Relaxed point defects in CuHg2BSe4 (I-4)

Each is one defect in a periodic cell, named by the atoms that it adds and removes. Nearby atoms may have rearranged, and its site needn't be the most stable one. Unless it was free, the lattice is the bulk crystal's, which may come from another functional.

One Cu vacancy (B6Cu5Hg12Se24, charge -1), loosely relaxed in r2SCAN:
47
Lattice="2.8876 -8.6629 -5.3832 2.8876 8.6629 -5.3832 8.6629 -2.8876 5.3832" pbc="T T T"
Se 7.364 -0.917 -9.368
Hg 5.812 -2.761 -8.192
Hg 5.739 2.787 -8.182
B 8.695 -0.039 -8.048
Se 3.975 4.446 -6.863
Se 3.912 -1.292 -6.801
Se 9.767 -1.323 -6.822
Se 7.641 1.273 -6.82
Hg 5.734 -5.851 -5.472
Cu 2.898 -2.936 -5.365
Cu 8.656 -2.921 -5.388
Hg 5.77 -0.002 -5.403
Cu 2.904 2.872 -5.37
Hg 11.655 -0.109 -5.327
Cu 8.667 2.862 -5.347
Hg 5.691 5.825 -5.323
Se 12.878 -1.981 -3.953
Se 10.294 1.773 -3.968
Se 7.081 -7.606 -3.924
Se 4.485 -3.999 -3.931
Se 10.251 -3.963 -3.926
Se 7.052 -1.848 -3.934
Se 4.488 1.81 -3.921
Se 7.06 3.972 -3.937
Hg 8.631 -5.753 -2.723
B 5.748 -2.882 -2.672
B 11.54 -2.863 -2.658
Hg 8.627 0.016 -2.712
B 5.777 2.915 -2.683
B 11.539 2.864 -2.684
Hg 2.771 0.071 -2.632
Hg 8.765 5.727 -2.636
Se 10.473 -7.35 -1.466
Se 4.668 -1.586 -1.47
Se 4.682 4.19 -1.471
Se 6.806 -4.167 -1.428
Se 10.47 -1.582 -1.442
Se 0.921 1.589 -1.406
Se 6.83 1.633 -1.428
Se 10.645 4.209 -1.419
Hg 8.732 2.963 -0.092
Hg 8.655 -2.906 0.034
Cu 5.758 -0.026 -0.021
Se 9.964 -4.749 1.447
Se 7.384 -1.022 1.425
Se 9.972 1.104 1.443
B 8.698 0.043 2.7

Hg in place of one Cu atom (B6Cu5Hg13Se24, charge +1), loosely relaxed in r2SCAN:
48
Lattice="2.8876 -8.6629 -5.3832 2.8876 8.6629 -5.3832 8.6629 -2.8876 5.3832" pbc="T T T"
Se 7.494 -1.217 -9.172
Hg 5.669 -2.956 -7.977
Se 3.933 -1.266 -6.798
Se 9.726 -1.266 -6.767
Se 7.602 1.29 -6.819
Se 3.906 4.49 -6.816
Cu 2.904 -2.91 -5.383
Cu 8.666 -2.916 -5.375
Hg 5.792 -0.016 -5.356
Cu 8.669 2.849 -5.372
Hg 2.894 8.591 -5.388
Hg 5.841 -5.767 -5.307
Se 10.281 1.778 -3.986
Se 4.491 1.854 -3.971
Se 7.092 -7.625 -3.912
Se 4.505 -3.93 -3.949
Se 10.259 -3.923 -3.922
Se 7.092 -1.836 -3.924
Se 7.07 3.926 -3.949
Se 12.779 -1.695 -3.788
Hg 2.956 -0.052 -2.83
Hg 8.645 -5.739 -2.697
B 5.796 -2.878 -2.677
Hg 8.663 0.023 -2.715
B 5.77 2.9 -2.68
B 11.547 2.856 -2.722
B 5.814 -8.64 -2.632
Hg 2.959 -5.678 -2.604
B 11.524 -2.866 -2.633
Se 1.2 1.688 -1.572
Se 10.318 4.098 -1.639
Se 10.526 -7.348 -1.485
Se 4.724 -1.595 -1.464
Se 6.805 1.59 -1.462
Se 6.811 -4.184 -1.436
Se 10.441 -1.609 -1.417
Se 4.717 4.188 -1.45
Hg 8.72 -8.631 -0.091
Hg 2.93 -2.949 -0.097
Hg 8.637 -2.934 0.015
Cu 5.772 -0.028 -0.006
Cu 11.527 -0.03 -0.012
Hg 8.561 2.882 0.028
Se 9.956 -4.748 1.437
Se 7.386 -1.054 1.424
Se 9.94 1.079 1.386
Hg 5.639 -2.767 2.527
B 8.677 0.038 2.661
